Relaxed structures from a DFT study of these cases:
- C on Si's site with added H near the interface of HfO2/SiO2 on Si0.75Ge0.25(001) strained to Si
- C on Si's site near the interface of HfO2/SiO2 on Si0.75Ge0.25(001) strained to Si

They can include metastable forms and reference structures, such as a clean host or a free molecule. Learned potentials proposed many of the starting structures, and made any amorphous part.

A periodic cell (CGe22H5Hf33O130Si99, charge +1), relaxed in r2SCAN:
290
Lattice="10.8885 0 0 0 10.8885 0 1.0626 -0.3853 38.1647" pbc="T T T"
O 2.814 2.805 0.108
Si 4.024 3.898 0.214
O 8.286 8.171 0.152
Si 9.456 9.3 0.191
Si 1.569 1.781 0.325
Si 1.975 7.085 0.288
Si 4.045 9.426 0.28
Si 7.185 7.007 0.393
Si 7.477 1.832 0.487
Si 9.12 3.604 0.486
Si 0.221 8.172 1.504
Ge 2.803 0.093 1.554
Si 8.493 0.082 1.642
Si 5.65 2.818 1.611
Si 3.045 5.538 1.646
Ge 5.566 8.212 1.632
Ge 8.28 5.42 1.744
Ge 10.927 2.785 1.774
Si 4.264 1.423 2.937
Ge 1.528 4.245 2.996
Si 9.78 6.827 2.96
Si 1.488 9.561 2.974
Ge 6.993 9.644 2.97
Si 6.88 4.134 3.14
Si 4.306 6.845 3.111
Si 9.737 1.328 3.183
Si 5.588 0.092 4.373
Si 8.303 2.748 4.431
Ge 2.893 2.77 4.381
Si 0.164 5.537 4.442
Si 2.884 8.244 4.375
Ge 8.372 8.191 4.371
Si 0.229 -0.009 4.487
Si 5.619 5.521 4.53
Si 1.535 6.889 5.744
Si 1.539 1.41 5.835
Si 6.954 1.395 5.769
Si 4.234 4.139 5.789
Si 9.677 4.133 5.773
Si 4.254 9.614 5.757
Si 9.709 9.557 5.789
Si 6.999 6.881 5.854
Ge 8.328 0.032 7.183
Si 2.946 0.089 7.194
Ge 5.586 2.746 7.166
Si 11 2.763 7.175
Ge 2.872 5.519 7.159
Si 8.363 5.493 7.197
Ge 11.04 8.178 7.181
Si 5.631 8.306 7.177
Si 1.467 4.139 8.5
Si 4.288 6.907 8.485
Ge 1.541 9.601 8.541
Si 4.285 1.406 8.623
Si 9.661 1.406 8.605
Ge 6.968 4.125 8.579
Si 9.684 6.833 8.598
Si 6.973 9.615 8.645
Si 2.858 2.834 9.833
Si 11.056 5.474 9.94
Si 5.593 5.573 9.87
Si 11.024 0.027 9.951
Ge 2.932 8.206 9.961
Si 8.332 8.196 9.98
Si 5.688 0.135 10.082
Ge 8.241 2.68 10.106
Si 1.594 1.396 11.148
Si 4.132 4.301 11.157
Si 9.695 4.114 11.274
Si 6.967 6.798 11.3
Si 1.502 6.851 11.303
Si 4.37 9.554 11.29
Si 9.675 9.559 11.366
Si 6.903 1.418 11.769
H 4.998 3.414 11.982
Ge 3.075 0.174 12.57
Ge 11.078 2.66 12.552
Ge 8.243 5.328 12.725
Si 2.902 5.593 12.677
Si 11.064 8.191 12.685
Ge 5.681 8.168 12.767
Si 8.365 -0.071 12.911
C 6.104 2.245 13.256
Si 1.724 9.557 13.839
Ge 1.617 4.037 13.882
Si 9.739 6.745 14.03
Si 9.872 1.276 14.081
Si 4.639 1.385 14.051
Si 6.905 3.715 14.095
Si 4.248 6.853 14.172
Ge 7.05 9.417 14.406
Si 2.853 2.506 15.178
Si 10.951 5.158 15.239
Si 0.702 0.164 15.286
Si 8.77 2.88 15.365
Si 5.82 5.536 15.393
Si 3.295 8.723 15.378
Si 5.097 10.375 15.445
O 1.85 1.282 15.598
Si 8.244 7.645 15.611
O 7.134 6.453 15.729
O 9.824 4.071 15.796
H 0.794 5.817 16.338
O 3.122 3.29 16.566
O 8.255 2.106 16.7
O 11.292 10.304 16.71
O 2.482 8.606 16.824
H 5.335 -0.118 16.863
O 5.12 5.334 16.85
O 8.834 7.909 17.117
Si 1.296 9.339 17.692
O 6.549 3.532 17.988
Si 2.64 3.314 18.116
Si 7.91 2.672 18.185
O 1.12 3.922 18.229
O 10.091 5.847 18.177
Si 5.357 4.592 18.268
O 11.179 8.239 18.309
Si 9.782 7.425 18.361
O 2.7 1.814 18.686
O 9.284 3.41 18.668
O 3.885 4.124 18.799
Si 10.561 4.431 18.835
O 1.98 10.19 18.88
O 7.44 1.491 19.152
O 5.98 5.527 19.431
Si 2.094 0.709 19.691
O 9.017 7.689 19.787
O 0.598 1.248 20.048
O 6.685 10.041 20.143
Si 7.552 0.512 20.425
O 10.784 4.681 20.4
O 9.154 0.235 20.57
O 2.967 0.552 21.031
Si 6.41 5.159 20.958
Si 10.411 1.004 21.209
O 7.856 4.5 21.218
Si 9.215 7.959 21.384
Hf 6.012 8.777 21.484
O 5.305 4.132 21.59
O 6.405 6.635 21.651
O 10.389 8.923 21.722
O 7.112 1.168 21.822
O 3.27 5.729 21.817
Hf 9.735 4.432 21.996
O 4.159 8.203 22.023
O 10.043 2.386 22.052
O 9.34 6.549 22.234
O 7.879 8.544 22.211
O 2.873 3.112 22.321
Si 3.908 4.338 22.349
O 1.563 7.666 22.303
O 11.055 0.249 22.491
Si 3.028 7.157 22.522
O 5.4 10.256 22.741
Hf 3.167 1.01 22.952
O 11.306 4.788 23.305
Hf 0.706 9.203 23.275
O 2.595 9.928 23.442
Hf 7.596 6.614 23.489
Hf 6.593 0.821 23.708
O 4.92 1.936 23.744
O 1.602 1.79 23.886
O 3.854 4.575 24.006
O 6.483 4.988 23.976
Hf 10.447 1.512 24.114
O 8.873 4.837 24.103
O 8.421 1.96 24.169
O 3.36 7.184 24.198
O 5.891 7.596 24.181
Hf 1.859 3.803 24.332
Hf 4.445 9.171 24.287
O 11.472 7.802 24.813
Hf 10.44 6.006 24.893
O 8.74 7.427 24.942
O 10.645 10.577 24.89
Hf 5.049 5.903 25.138
O 6.223 10.122 25.059
O 3.72 0.317 25.21
Hf 7.513 3.584 25.171
O 11.009 3.048 25.413
O 1.389 5.455 25.626
O 6.592 1.649 25.711
Hf 4.551 2.181 25.88
O 2.725 2.988 26.058
O 5.596 3.992 26.085
Hf 2.162 7.294 26.167
O 3.72 8.751 26.186
O 6.703 6.256 26.478
O 3.768 6.003 26.664
O 8.607 9.748 26.679
O 9.795 5.973 26.766
Hf 6.825 -0.267 26.923
Hf 8.304 7.566 26.939
Hf 10.525 10.401 26.945
O 1.458 0.756 27.008
O 1.284 9.099 27.023
O 8.001 3.739 27.064
Hf 3.022 10.455 27.057
O 9.926 1.433 27.191
Hf 0.94 2.695 27.312
O 4.691 0.871 27.51
O 6.5 8.794 27.719
Hf 6.511 4.898 28.046
O 1.944 6.88 28.226
O 9.978 7.924 28.174
O 7.266 1.112 28.355
O 10.392 3.893 28.362
Hf 8.877 2.476 28.534
O 2.242 3.767 28.478
O 4.905 3.65 28.607
Hf 3.381 5.449 28.648
O 8.026 6.154 28.703
Hf 9.958 5.836 28.905
O 5.225 6.368 29.007
O 2.771 9.699 29.019
O 10.619 10.314 29.031
Hf 0.836 8.494 29.131
Hf 5.595 1.862 29.359
O 0.919 1.847 29.509
Hf 5.764 8.309 29.546
O 7.296 3.451 29.559
O 5.403 10.464 29.816
O 3.726 1.49 30.058
O 11.065 6.924 30.275
O 9.272 1.863 30.434
Hf 2.35 2.95 30.359
O 2.898 5.098 30.538
O 7.38 8.193 30.527
Hf 10.893 0.472 30.741
Hf 3.599 10.344 30.672
O 9.531 4.651 30.893
O 4.397 8.452 31.049
O 0.922 9.348 31.043
O 5.847 2.488 31.397
Hf 7.922 3.228 31.546
O 1.941 0.846 31.762
O 1.048 3.676 31.813
Si 10.569 4.493 32.111
Si 7.704 8.394 32.096
O 3.494 3.368 32.23
O 7.066 4.914 32.229
Hf 11.155 7.855 32.289
O 9.875 0.078 32.439
O 2.383 7.201 32.42
O 9.163 7.831 32.369
O 7.453 9.94 32.477
Hf 2.505 5.173 32.609
Si 4.825 2.59 32.668
O 7.802 1.698 32.796
O 11.225 5.802 32.781
O 6.49 7.578 32.91
O 3.209 9.828 32.861
Si 8.402 0.235 33.08
Si 2.743 0.466 33.147
O 4.255 1.112 33.06
O 4.712 5.93 33.096
Hf 4.047 7.941 33.109
O 9.745 3.58 33.215
Si 6.362 5.926 33.236
O 5.429 3.318 34.002
O 11.192 8.713 34.087
O 1.915 0.775 34.467
O 2.421 5.182 34.581
O 8.252 0.058 34.71
O 7.171 5.829 34.657
Si 9.962 3.431 34.869
O 3.407 7.598 34.978
O 11.488 2.883 35.22
O 8.774 2.506 35.427
O 9.624 4.909 35.424
O 9.246 7.466 35.406
O 3.471 2.541 35.496
Si 5.096 2.798 35.523
Si 10.747 8.133 35.512
Si 1.938 1.962 35.576
Si 8.475 6.056 35.604
Si 2.425 6.439 35.59
Si 7.788 1.238 35.706
O 6.176 1.569 35.676
O 11.81 6.976 35.898
O 5.422 3.799 36.78
O 10.794 9.214 36.766
O 1.834 1.281 37.05
O 2.834 5.871 37.072
O 7.858 5.988 37.113
O 8.099 0.778 37.222
H 5.756 9.618 37.24
H 10.695 3.665 37.344
O 3.992 7.941 37.987

A periodic cell (CGe22H5Hf33O130Si99, charge +1), relaxed in r2SCAN:
290
Lattice="10.8885 0 0 0 10.8885 0 1.0626 -0.3853 38.1647" pbc="T T T"
O 2.793 2.745 0.108
Si 4.002 3.838 0.222
O 8.265 8.122 0.156
Si 9.433 9.253 0.197
Si 1.54 1.732 0.316
Si 1.949 7.03 0.282
Si 4.017 9.374 0.276
Si 7.162 6.96 0.392
Si 7.449 1.783 0.477
Si 9.088 3.554 0.482
Ge 2.765 0.033 1.547
Si 0.191 8.109 1.504
Si 8.457 0.032 1.635
Si 5.618 2.742 1.617
Si 3.015 5.481 1.643
Ge 5.535 8.156 1.628
Ge 8.246 5.364 1.744
Ge 10.895 2.732 1.768
Si 4.226 1.344 2.942
Ge 1.5 4.185 2.99
Si 9.753 6.762 2.96
Si 1.458 9.496 2.97
Ge 6.961 9.591 2.959
Si 6.852 4.064 3.135
Si 4.278 6.783 3.105
Si 9.701 1.273 3.173
Si 5.54 0 4.382
Ge 2.858 2.706 4.377
Si 8.274 2.687 4.432
Si 0.136 5.472 4.446
Ge 8.336 8.134 4.355
Si 2.848 8.169 4.371
Si 5.584 5.447 4.521
Si 0.187 10.816 4.469
Si 6.904 1.329 5.743
Si 1.5 1.334 5.814
Si 4.2 4.07 5.786
Si 9.665 4.061 5.781
Si 1.513 6.815 5.754
Si 6.98 6.8 5.825
Si 4.221 9.494 5.779
Si 9.679 9.488 5.775
Ge 8.266 -0.044 7.137
Si 2.892 0.002 7.157
Ge 5.556 2.684 7.155
Si 10.988 2.687 7.184
Ge 2.836 5.434 7.178
Si 8.357 5.455 7.178
Si 5.58 8.129 7.203
Ge 11.008 8.114 7.175
Si 1.454 4.061 8.545
Ge 6.955 4.097 8.528
Ge 1.511 9.529 8.542
Si 4.218 1.324 8.564
Si 9.594 1.334 8.55
Si 4.265 6.713 8.591
Si 9.669 6.779 8.615
Si 6.94 9.482 8.569
Si 5.612 -0.005 9.925
Si 10.918 -0.05 9.888
Si 2.863 2.738 9.872
Ge 8.212 2.667 10.028
Si 5.574 5.329 10.021
Si 11.036 5.413 9.966
Ge 2.898 8.12 9.96
Si 8.285 8.141 9.97
Si 1.455 1.336 11.063
Si 9.637 4.078 11.296
Si 1.554 6.724 11.345
Si 6.933 6.751 11.307
Si 4.334 9.495 11.268
Si 4.368 3.78 11.418
Si 9.591 9.545 11.371
Si 6.679 1.437 11.473
C 5.21 2.308 12.255
Ge 2.827 0.018 12.43
Ge 11.05 2.648 12.552
Si 3.071 5.435 12.682
Si 11.026 8.123 12.68
Si 8.236 0.087 12.793
Ge 8.3 5.435 12.757
Ge 5.688 8.183 12.765
Si 4.303 1.428 13.661
H 6.196 3.264 13.87
Ge 1.541 4.115 13.852
Si 1.574 9.532 13.85
Si 9.757 1.351 14.081
Si 9.693 6.827 14.126
Si 4.247 6.905 14.189
Ge 7.045 9.582 14.335
Si 7.131 4.246 14.478
Si 2.709 2.531 15.105
Si 5.026 10.574 15.177
Si 0.577 0.172 15.279
Si 10.986 5.256 15.287
Si 3.273 8.829 15.293
O 1.724 1.307 15.549
Si 8.85 3.006 15.466
Si 5.858 5.892 15.574
Si 8.257 7.927 15.679
O 10.026 4.067 15.932
O 6.969 6.997 16.025
H 0.937 5.921 16.305
O 3.12 3.253 16.502
H 5.187 0.242 16.552
O 11.269 10.329 16.734
O 8.321 2.154 16.754
O 2.551 8.742 16.79
O 5.084 5.503 16.945
O 8.989 8.136 17.127
Si 1.348 9.404 17.687
O 6.556 3.614 17.938
Si 2.641 3.339 18.061
O 10.113 5.929 18.13
Si 7.91 2.754 18.209
O 1.131 3.976 18.197
Si 5.354 4.649 18.285
O 11.305 8.257 18.342
Si 9.868 7.518 18.361
O 2.699 1.855 18.663
O 9.271 3.514 18.7
O 3.883 4.138 18.758
Si 10.576 4.511 18.806
O 2.016 10.249 18.884
O 7.415 1.599 19.195
O 5.979 5.539 19.475
Si 2.114 0.766 19.691
O 9.079 7.746 19.78
O 0.616 1.298 20.049
O 6.696 10.106 20.145
Si 7.558 0.579 20.434
O 10.807 4.771 20.372
O 9.164 0.304 20.551
O 2.99 0.619 21.031
Si 6.42 5.187 20.994
Si 10.424 1.059 21.204
O 7.872 4.543 21.252
Si 9.24 8.007 21.381
Hf 6.027 8.826 21.477
O 5.318 4.155 21.62
O 6.413 6.674 21.666
O 10.404 8.98 21.73
O 7.133 1.212 21.845
O 3.292 5.77 21.819
O 10.063 2.442 22.048
Hf 9.772 4.49 21.977
O 4.176 8.245 22.028
O 9.363 6.599 22.234
O 7.894 8.585 22.195
O 2.876 3.157 22.336
O 1.579 7.709 22.302
Si 3.916 4.378 22.363
O 11.061 0.298 22.488
Si 3.044 7.199 22.521
O 5.42 10.293 22.743
Hf 3.18 1.053 22.958
O 11.326 4.832 23.304
Hf 0.722 9.247 23.278
O 2.611 9.971 23.438
Hf 7.613 6.65 23.485
Hf 6.605 0.857 23.722
O 4.931 1.974 23.756
O 1.613 1.823 23.894
O 3.862 4.618 24.017
O 6.498 5.027 23.978
Hf 10.456 1.551 24.11
O 8.89 4.876 24.098
O 8.434 1.996 24.175
O 3.373 7.224 24.198
O 5.908 7.632 24.19
Hf 1.871 3.838 24.338
Hf 4.46 9.205 24.286
O 11.487 7.837 24.81
Hf 10.452 6.043 24.893
O 8.752 7.462 24.945
O 10.655 10.612 24.884
Hf 5.065 5.942 25.141
O 6.236 10.152 25.063
O 3.734 0.349 25.217
Hf 7.531 3.621 25.168
O 11.017 3.085 25.413
O 1.399 5.489 25.63
O 6.605 1.679 25.72
Hf 4.565 2.212 25.893
O 2.736 3.017 26.061
O 5.612 4.025 26.083
Hf 2.175 7.326 26.166
O 3.733 8.782 26.187
O 6.715 6.281 26.482
O 3.779 6.033 26.664
O 8.619 9.771 26.682
O 9.803 5.996 26.765
Hf 6.835 -0.246 26.928
Hf 8.312 7.59 26.942
Hf 10.537 10.428 26.939
O 1.467 0.781 27.003
O 1.292 9.123 27.024
O 8.012 3.762 27.066
Hf 3.033 10.481 27.06
O 9.934 1.459 27.188
Hf 0.945 2.719 27.309
O 4.705 0.889 27.515
O 6.511 8.812 27.721
Hf 6.517 4.915 28.043
O 1.954 6.904 28.227
O 9.983 7.94 28.182
O 7.278 1.128 28.361
O 10.4 3.913 28.363
Hf 8.885 2.496 28.534
O 2.246 3.786 28.476
O 4.911 3.657 28.591
Hf 3.383 5.468 28.641
O 8.031 6.169 28.704
Hf 9.961 5.853 28.905
O 5.228 6.379 29.006
O 2.775 9.72 29.022
O 10.626 10.333 29.024
Hf 0.84 8.51 29.131
Hf 5.602 1.878 29.357
O 0.922 1.863 29.503
Hf 5.765 8.318 29.543
O 7.296 3.463 29.559
O 5.412 10.474 29.816
O 3.732 1.503 30.055
O 11.072 6.934 30.275
O 9.277 1.879 30.434
Hf 2.354 2.961 30.351
O 2.908 5.108 30.533
O 7.378 8.186 30.525
Hf 10.895 0.485 30.735
Hf 3.611 10.357 30.672
O 9.526 4.663 30.893
O 4.401 8.461 31.049
O 0.913 9.358 31.043
O 5.845 2.499 31.398
Hf 7.922 3.235 31.545
O 1.942 0.852 31.754
O 1.046 3.687 31.802
Si 10.566 4.499 32.108
Si 7.699 8.394 32.093
O 3.489 3.373 32.226
O 7.062 4.918 32.226
Hf 11.149 7.862 32.286
O 9.872 0.08 32.429
O 2.377 7.209 32.416
O 9.158 7.834 32.37
O 7.447 9.943 32.459
Hf 2.501 5.18 32.597
Si 4.82 2.595 32.665
O 7.798 1.699 32.79
O 11.22 5.808 32.78
O 6.486 7.582 32.912
O 3.206 9.831 32.859
Si 8.397 0.234 33.065
Si 2.738 0.468 33.14
O 4.25 1.115 33.052
O 4.706 5.934 33.087
Hf 4.04 7.944 33.109
O 9.744 3.576 33.207
Si 6.354 5.928 33.232
O 5.415 3.317 34.007
O 11.18 8.706 34.093
O 1.902 0.768 34.455
O 2.416 5.167 34.568
O 8.246 0.045 34.693
O 7.156 5.821 34.654
Si 9.952 3.418 34.862
O 3.4 7.582 34.977
O 11.477 2.872 35.218
O 8.764 2.49 35.418
O 9.612 4.893 35.42
O 9.234 7.448 35.408
O 3.458 2.523 35.498
Si 5.084 2.779 35.52
Si 10.736 8.113 35.512
Si 1.923 1.948 35.571
Si 8.461 6.038 35.6
Si 2.417 6.42 35.581
Si 7.777 1.221 35.69
O 6.164 1.549 35.657
O 11.802 6.957 35.891
O 5.408 3.758 36.794
O 10.777 9.182 36.777
O 1.81 1.252 37.038
O 2.814 5.829 37.058
O 7.84 5.953 37.107
O 8.079 0.748 37.204
H 5.729 9.567 37.237
H 10.66 3.62 37.34
O 3.962 7.891 37.987

A periodic cell (CGe22H5Hf33O130Si99, charge +1), relaxed in r2SCAN:
290
Lattice="10.8885 0 0 0 10.8885 0 1.0626 -0.3853 38.1647" pbc="T T T"
O 2.843 2.776 0.119
Si 4.051 3.872 0.225
O 8.315 8.147 0.162
Si 9.48 9.282 0.198
Si 1.59 1.761 0.328
Si 1.999 7.065 0.286
Si 4.07 9.405 0.283
Si 7.208 6.988 0.399
Si 7.501 1.814 0.484
Si 9.144 3.586 0.486
Si 0.249 8.151 1.514
Ge 2.825 0.068 1.561
Si 8.513 0.066 1.644
Si 5.681 2.788 1.633
Ge 5.588 8.193 1.64
Ge 8.305 5.398 1.749
Si 3.07 5.519 1.651
Ge 0.061 2.767 1.779
Si 4.291 1.384 2.95
Ge 1.555 4.223 2.997
Si 9.809 6.8 2.965
Si 1.518 9.535 2.987
Ge 7.016 9.629 2.971
Si 4.334 6.822 3.118
Si 9.76 1.308 3.186
Si 6.918 4.112 3.156
Si 5.606 0.045 4.403
Ge 2.925 2.748 4.384
Si 2.915 8.215 4.395
Ge 8.397 8.174 4.364
Si 0.255 -0.027 4.49
Si 8.346 2.728 4.455
Si 0.195 5.513 4.456
Si 5.65 5.499 4.541
Si 1.583 1.38 5.831
Si 6.965 1.382 5.765
Si 4.26 4.118 5.793
Si 9.74 4.104 5.809
Si 1.569 6.858 5.762
Si 4.285 9.55 5.809
Si 9.734 9.533 5.78
Si 7.035 6.867 5.854
Ge 8.332 0.005 7.157
Si 2.972 0.064 7.206
Si 0.212 2.743 7.218
Ge 5.597 2.725 7.18
Ge 2.908 5.487 7.189
Si 8.403 5.492 7.189
Ge 11.065 8.16 7.182
Si 5.66 8.217 7.254
Si 9.695 1.372 8.537
Ge 6.999 4.133 8.544
Ge 1.569 9.57 8.546
Si 4.307 1.371 8.64
Si 1.581 4.108 8.596
Si 4.323 6.781 8.6
Si 9.722 6.814 8.602
Si 6.98 9.62 8.646
Si 11 -0.006 9.92
Si 8.345 8.197 9.945
Ge 8.306 2.696 9.995
Si 2.99 2.796 9.984
Si 5.616 5.39 10.047
Si 11.112 5.468 9.957
Ge 2.974 8.189 9.982
Si 5.759 0.195 10.099
Si 1.517 1.395 11.105
Si 9.686 4.142 11.237
Si 1.598 6.79 11.331
Si 6.964 6.845 11.271
Si 4.39 9.611 11.257
Si 9.659 9.546 11.357
Si 4.428 3.935 11.581
Si 6.965 1.706 11.786
Ge 2.963 0.159 12.506
Ge 11.012 2.649 12.552
H 7.92 2.603 12.723
Ge 8.258 5.429 12.682
Si 2.991 5.493 12.744
Si 11.091 8.169 12.658
Si 8.307 -0.043 12.845
C 5.526 2.766 12.759
Ge 5.655 8.202 12.759
Si 4.4 1.564 13.849
Si 1.653 9.595 13.835
Si 6.799 3.842 13.884
Ge 1.492 4.08 13.892
Si 9.693 6.838 14.019
Si 9.778 1.277 14.078
Si 4.216 6.935 14.195
Ge 7.018 9.488 14.37
Si 2.699 2.542 15.172
Si 10.791 5.181 15.208
Si 0.6 0.183 15.289
Si 8.579 2.894 15.26
Si 3.281 8.857 15.338
Si 5.078 10.593 15.274
Si 5.798 5.614 15.368
O 1.738 1.304 15.633
Si 8.206 7.731 15.615
O 9.606 4.118 15.676
O 7.11 6.53 15.732
H 0.637 5.761 16.346
O 8.081 2.162 16.625
O 3.086 3.293 16.55
H 5.292 0.173 16.673
O 11.216 10.293 16.703
O 5.122 5.349 16.831
O 2.505 8.721 16.803
O 8.828 7.969 17.113
Si 1.274 9.372 17.675
Si 7.84 2.681 18.147
Si 2.591 3.35 18.097
O 6.463 3.526 18.066
O 1.061 3.938 18.185
O 10.03 5.866 18.174
Si 5.304 4.632 18.265
Si 9.772 7.454 18.348
O 11.198 8.223 18.281
O 9.234 3.414 18.585
O 2.671 1.862 18.698
O 3.813 4.198 18.773
Si 10.502 4.435 18.799
O 1.926 10.235 18.871
O 7.451 1.463 19.105
O 5.928 5.574 19.426
Si 2.058 0.748 19.687
O 9.019 7.731 19.778
O 0.565 1.288 20.05
O 6.668 10.047 20.132
Si 7.534 0.521 20.405
O 10.731 4.653 20.368
O 9.133 0.24 20.584
Si 6.386 5.179 20.939
O 2.935 0.572 21.022
Si 10.386 1.021 21.213
O 7.833 4.517 21.191
Si 9.2 7.978 21.378
Hf 5.997 8.785 21.472
O 5.285 4.147 21.574
O 6.389 6.647 21.649
O 10.372 8.939 21.735
O 7.079 1.192 21.794
O 3.251 5.743 21.813
Hf 9.708 4.443 21.985
O 4.144 8.215 22.025
O 10.015 2.398 22.061
O 9.32 6.56 22.217
O 7.862 8.557 22.205
O 2.856 3.128 22.315
Si 3.892 4.352 22.34
O 1.547 7.68 22.303
O 11.045 0.266 22.488
Si 3.013 7.17 22.52
O 5.389 10.266 22.729
Hf 3.148 1.023 22.941
O 11.289 4.798 23.291
Hf 0.694 9.219 23.278
O 2.585 9.942 23.437
Hf 7.581 6.624 23.481
Hf 6.578 0.837 23.687
O 4.902 1.945 23.734
O 1.589 1.802 23.883
O 3.842 4.586 23.998
O 6.469 4.996 23.969
Hf 10.433 1.526 24.113
O 8.857 4.847 24.093
O 8.405 1.967 24.161
O 3.347 7.194 24.196
O 5.879 7.604 24.181
Hf 1.846 3.817 24.32
Hf 4.435 9.182 24.279
O 11.46 7.813 24.812
Hf 10.429 6.015 24.883
O 8.729 7.435 24.934
O 10.637 10.588 24.887
O 6.217 10.135 25.044
Hf 5.037 5.912 25.134
O 3.712 0.325 25.209
Hf 7.499 3.592 25.165
O 10.996 3.062 25.408
O 1.379 5.466 25.614
O 6.577 1.659 25.698
Hf 4.538 2.187 25.872
O 2.713 3 26.049
O 5.585 4 26.082
Hf 2.153 7.303 26.161
O 3.712 8.759 26.181
O 6.696 6.261 26.474
O 3.757 6.01 26.66
O 8.602 9.754 26.671
O 9.787 5.979 26.758
Hf 6.82 -0.259 26.908
Hf 8.297 7.572 26.931
Hf 10.52 10.408 26.941
O 1.453 0.764 27.006
O 1.278 9.107 27.02
O 7.992 3.743 27.059
Hf 3.018 10.462 27.054
O 9.921 1.44 27.184
Hf 0.935 2.704 27.305
O 4.684 0.881 27.506
O 6.495 8.803 27.711
Hf 6.505 4.904 28.042
O 1.934 6.885 28.221
O 9.972 7.929 28.17
O 7.261 1.119 28.343
O 10.386 3.9 28.356
Hf 8.872 2.481 28.528
O 2.238 3.775 28.473
O 4.9 3.656 28.608
Hf 3.375 5.458 28.643
O 8.021 6.158 28.699
Hf 9.953 5.843 28.899
O 5.219 6.377 29.001
O 2.768 9.702 29.017
O 10.616 10.319 29.028
Hf 0.831 8.499 29.127
Hf 5.592 1.866 29.353
O 0.919 1.854 29.508
Hf 5.765 8.315 29.541
O 7.293 3.455 29.556
O 5.401 10.468 29.811
O 3.726 1.493 30.057
O 11.059 6.929 30.272
O 9.268 1.864 30.428
Hf 2.353 2.955 30.353
O 2.897 5.104 30.534
O 7.38 8.196 30.525
Hf 10.893 0.477 30.736
Hf 3.598 10.346 30.669
O 9.532 4.65 30.895
O 4.401 8.455 31.047
O 0.923 9.35 31.039
O 5.85 2.487 31.396
Hf 7.923 3.228 31.542
O 1.943 0.846 31.762
O 1.053 3.678 31.81
Si 10.573 4.492 32.11
Si 7.706 8.397 32.093
O 3.501 3.372 32.226
O 7.072 4.914 32.232
Hf 11.158 7.857 32.285
O 9.879 0.08 32.436
O 2.387 7.203 32.418
O 9.166 7.837 32.368
O 7.455 9.944 32.472
Hf 2.509 5.174 32.605
Si 4.829 2.591 32.667
O 7.807 1.701 32.797
O 11.228 5.803 32.778
O 6.496 7.58 32.91
O 3.213 9.829 32.86
Si 8.406 0.237 33.076
Si 2.747 0.466 33.146
O 4.257 1.115 33.06
O 4.719 5.932 33.096
Hf 4.052 7.942 33.106
O 9.757 3.576 33.217
Si 6.369 5.928 33.238
O 5.434 3.315 34.005
O 11.2 8.706 34.09
O 1.924 0.773 34.47
O 2.429 5.177 34.577
O 8.262 0.053 34.706
O 7.179 5.83 34.659
Si 9.974 3.426 34.87
O 3.415 7.594 34.977
O 11.5 2.879 35.226
O 8.788 2.498 35.431
O 9.633 4.903 35.426
O 9.257 7.461 35.412
O 3.483 2.537 35.505
Si 5.109 2.79 35.525
Si 10.759 8.124 35.515
Si 1.95 1.957 35.581
Si 8.485 6.05 35.606
Si 2.436 6.433 35.588
Si 7.801 1.231 35.705
O 6.189 1.56 35.672
O 11.821 6.967 35.901
O 5.443 3.78 36.791
O 10.811 9.202 36.774
O 1.851 1.272 37.055
O 2.849 5.859 37.068
O 7.872 5.978 37.118
O 8.11 0.768 37.221
H 5.781 9.601 37.246
H 10.721 3.655 37.346
O 4.018 7.92 37.987
